Relaxed structures from a DFT study of OH adsorbed on bare NiAl(110)

They can include metastable forms and reference structures, such as a clean host or a free molecule. Learned potentials proposed many of the starting structures, and made any amorphous part.

A slab (Al32HNi32O), relaxed in r2SCAN+rVV10 with the first 32 atoms held:
66
Lattice="11.4299 0 0 -5.7149 8.0822 0 0 0 23" pbc="T T F"
Al 1.429 0 5
Al 4.286 0 5
Al 7.144 0 5
Al 10.001 0 5
Ni 0 2.021 5
Ni 2.857 2.021 5
Ni 5.715 2.021 5
Ni 8.572 2.021 5
Al -1.429 4.041 5
Al 1.429 4.041 5
Al 4.286 4.041 5
Al 7.144 4.041 5
Ni -2.857 6.062 5
Ni 0 6.062 5
Ni 2.857 6.062 5
Ni 5.715 6.062 5
Ni 0 0 7.021
Ni 2.857 0 7.021
Ni 5.715 0 7.021
Ni 8.572 0 7.021
Al -1.429 2.021 7.021
Al 1.429 2.021 7.021
Al 4.286 2.021 7.021
Al 7.144 2.021 7.021
Ni -2.857 4.041 7.021
Ni 0 4.041 7.021
Ni 2.857 4.041 7.021
Ni 5.715 4.041 7.021
Al -4.286 6.062 7.021
Al -1.429 6.062 7.021
Al 1.429 6.062 7.021
Al 4.286 6.062 7.021
Al 1.441 0.001 9.02
Al 4.297 0.015 9.033
Al 7.139 0.011 9.03
Al 9.991 0.01 9.038
Ni 0 2.017 9.013
Ni 2.85 2.029 9
Ni 8.572 2.027 9.013
Ni 5.721 2.05 9.047
Al -1.425 4.04 9.03
Al 1.403 4.044 9.005
Ni -2.829 6.065 8.992
Ni 0.004 6.071 9.012
Al 4.293 4.051 9.061
Al 7.141 4.055 9.064
Ni 2.858 6.054 9.052
Ni 5.692 6.071 9.089
Ni 0.025 0.008 10.908
Ni 2.87 0.011 10.934
Ni 5.72 0.015 10.944
Ni 8.547 0.021 10.942
Ni -0.006 4.041 10.94
Ni 2.747 4.018 10.884
Ni -2.809 4.056 10.942
Ni 5.729 4.01 11.019
Al 1.419 2.009 11.147
Al 4.265 2.005 11.105
Al 7.162 2.035 11.147
Al 10.001 2.013 11.148
Al -4.21 6.091 11.081
Al -1.411 6.077 11.143
Al 1.41 6.076 11.149
Al 4.245 6.147 11.227
O 5.012 5.209 12.566
H 4.489 4.71 13.203

A slab (Al32HNi32O), relaxed in rev-vdW-DF2 with the first 32 atoms held:
66
Lattice="11.5225 0 0 -5.7612 8.1476 0 0 0 23.1863" pbc="T T F"
Al 1.441 0 5.04
Al 4.321 0 5.04
Al 7.202 0 5.04
Al 10.082 0 5.04
Ni 0 2.037 5.04
Ni 2.88 2.037 5.04
Ni 5.761 2.037 5.04
Ni 8.641 2.037 5.04
Al -1.441 4.074 5.04
Al 1.441 4.074 5.04
Al 4.321 4.074 5.04
Al 7.202 4.074 5.04
Ni -2.88 6.111 5.04
Ni 0 6.111 5.04
Ni 2.88 6.111 5.04
Ni 5.761 6.111 5.04
Ni 0 0 7.078
Ni 2.88 0 7.078
Ni 5.761 0 7.078
Ni 8.641 0 7.078
Al -1.441 2.037 7.078
Al 1.441 2.037 7.078
Al 4.321 2.037 7.078
Al 7.202 2.037 7.078
Ni -2.88 4.074 7.078
Ni 0 4.074 7.078
Ni 2.88 4.074 7.078
Ni 5.761 4.074 7.078
Al -4.321 6.111 7.078
Al -1.441 6.111 7.078
Al 1.441 6.111 7.078
Al 4.321 6.111 7.078
Al 7.198 0.005 9.115
Al 10.084 0.005 9.115
Ni 0.005 2.036 9.09
Ni 5.757 2.036 9.089
Ni 8.642 2.037 9.093
Al -1.436 4.068 9.114
Al 1.438 4.071 9.105
Al 4.322 4.072 9.102
Al 7.199 4.068 9.114
Ni -2.877 6.084 9.067
Ni 0.001 6.109 9.07
Ni 2.877 6.136 9.069
Ni 5.76 6.109 9.069
Al -4.326 8.144 9.099
Al -1.434 8.144 9.099
Ni 2.88 2.031 9.193
Ni 0.019 0.009 11.032
Ni 5.742 0.011 11.031
Ni 8.642 0.017 11.034
Ni 0.015 4.06 11.032
Ni 5.742 4.061 11.031
Ni 8.641 4.06 11.033
Ni 2.882 4.195 10.971
Ni -2.881 8.044 10.959
Al -1.422 6.085 11.242
Al 1.419 6.14 11.241
Al 4.335 6.14 11.234
Al 7.189 6.084 11.232
Al -1.424 2.038 11.252
Al 1.454 2.03 11.347
Al 4.303 2.033 11.349
Al 7.184 2.037 11.251
O 2.876 2.135 12.655
H 2.877 2.726 13.435

A slab (Al32HNi32O), relaxed in vdW-DF2 with the first 32 atoms held:
66
Lattice="11.7522 0 0 -5.8761 8.3101 0 0 0 23.6486" pbc="T T F"
Al 1.469 0 5.141
Al 4.407 0 5.141
Al 7.346 0 5.141
Al 10.283 0 5.141
Ni 0 2.078 5.141
Ni 2.938 2.078 5.141
Ni 5.876 2.078 5.141
Ni 8.814 2.078 5.141
Al -1.469 4.155 5.141
Al 1.469 4.155 5.141
Al 4.407 4.155 5.141
Al 7.346 4.155 5.141
Ni -2.938 6.233 5.141
Ni 0 6.233 5.141
Ni 2.938 6.233 5.141
Ni 5.876 6.233 5.141
Ni 0 0 7.219
Ni 2.938 0 7.219
Ni 5.876 0 7.219
Ni 8.814 0 7.219
Al -1.469 2.078 7.219
Al 1.469 2.078 7.219
Al 4.407 2.078 7.219
Al 7.346 2.078 7.219
Ni -2.938 4.155 7.219
Ni 0 4.155 7.219
Ni 2.938 4.155 7.219
Ni 5.876 4.155 7.219
Al -4.407 6.233 7.219
Al -1.469 6.233 7.219
Al 1.469 6.233 7.219
Al 4.407 6.233 7.219
Ni 0 2.078 9.25
Ni 5.876 2.078 9.249
Ni -2.935 6.2 9.232
Ni 0.001 6.231 9.24
Ni 5.874 6.231 9.239
Ni 2.935 6.268 9.231
Al 7.341 0.008 9.31
Al 10.286 0.008 9.31
Ni 8.815 2.08 9.265
Al -1.463 4.149 9.31
Al 7.34 4.149 9.311
Al 1.464 4.153 9.293
Al 4.411 4.152 9.29
Al -4.415 8.308 9.287
Al -1.461 8.309 9.288
Ni 2.937 2.074 9.399
Ni 2.941 4.322 11.188
Ni -2.938 8.173 11.18
Ni 0.025 0.017 11.274
Ni 5.851 0.019 11.273
Ni 8.815 0.025 11.275
Ni 0.024 4.136 11.277
Ni 5.847 4.137 11.275
Ni 8.813 4.137 11.274
Al -1.446 2.08 11.486
Al 7.322 2.08 11.485
Al -1.444 6.2 11.473
Al 7.326 6.198 11.466
Al 1.44 6.274 11.474
Al 4.43 6.275 11.469
Al 1.485 2.073 11.606
Al 4.388 2.076 11.608
O 2.934 2.125 12.916
H 2.934 2.689 13.711

A slab (Al32HNi32O), relaxed in RPBE with the first 32 atoms held:
66
Lattice="11.6665 0 0 -5.8332 8.2494 0 0 0 23.4761" pbc="T T F"
Al 1.459 0 5.104
Al 4.375 0 5.104
Al 7.292 0 5.104
Al 10.208 0 5.104
Ni 0 2.063 5.104
Ni 2.916 2.063 5.104
Ni 5.833 2.063 5.104
Ni 8.749 2.063 5.104
Al -1.459 4.125 5.104
Al 1.459 4.125 5.104
Al 4.375 4.125 5.104
Al 7.292 4.125 5.104
Ni -2.916 6.188 5.104
Ni 0 6.188 5.104
Ni 2.916 6.188 5.104
Ni 5.833 6.188 5.104
Ni 0 0 7.166
Ni 2.916 0 7.166
Ni 5.833 0 7.166
Ni 8.749 0 7.166
Al -1.459 2.063 7.166
Al 1.459 2.063 7.166
Al 4.375 2.063 7.166
Al 7.292 2.063 7.166
Ni -2.916 4.125 7.166
Ni 0 4.125 7.166
Ni 2.916 4.125 7.166
Ni 5.833 4.125 7.166
Al -4.375 6.188 7.166
Al -1.459 6.188 7.166
Al 1.459 6.188 7.166
Al 4.375 6.188 7.166
Al 7.288 0.007 9.233
Al 10.21 0.006 9.233
Ni 0.008 2.062 9.204
Ni 5.825 2.062 9.203
Ni 8.75 2.063 9.205
Al -1.454 4.118 9.232
Al 1.455 4.124 9.221
Al 4.377 4.124 9.219
Al 7.288 4.119 9.233
Ni -2.913 6.161 9.179
Ni 0.001 6.186 9.179
Ni 2.914 6.214 9.179
Ni 5.831 6.186 9.178
Al -4.381 8.245 9.216
Al -1.453 8.246 9.217
Ni 2.915 2.057 9.307
Ni 2.918 4.25 11.114
Ni -2.917 8.14 11.104
Ni 0.021 0.012 11.181
Ni 5.813 0.014 11.18
Ni 8.75 0.018 11.184
Ni 0.017 4.111 11.182
Ni 5.811 4.112 11.181
Ni 8.75 4.11 11.184
Al -1.44 2.064 11.373
Al 7.272 2.064 11.372
Al -1.438 6.16 11.359
Al 1.436 6.218 11.359
Al 4.391 6.218 11.353
Al 7.276 6.159 11.351
Al 1.483 2.06 11.484
Al 4.347 2.063 11.485
O 2.913 2.121 12.833
H 2.914 2.738 13.589
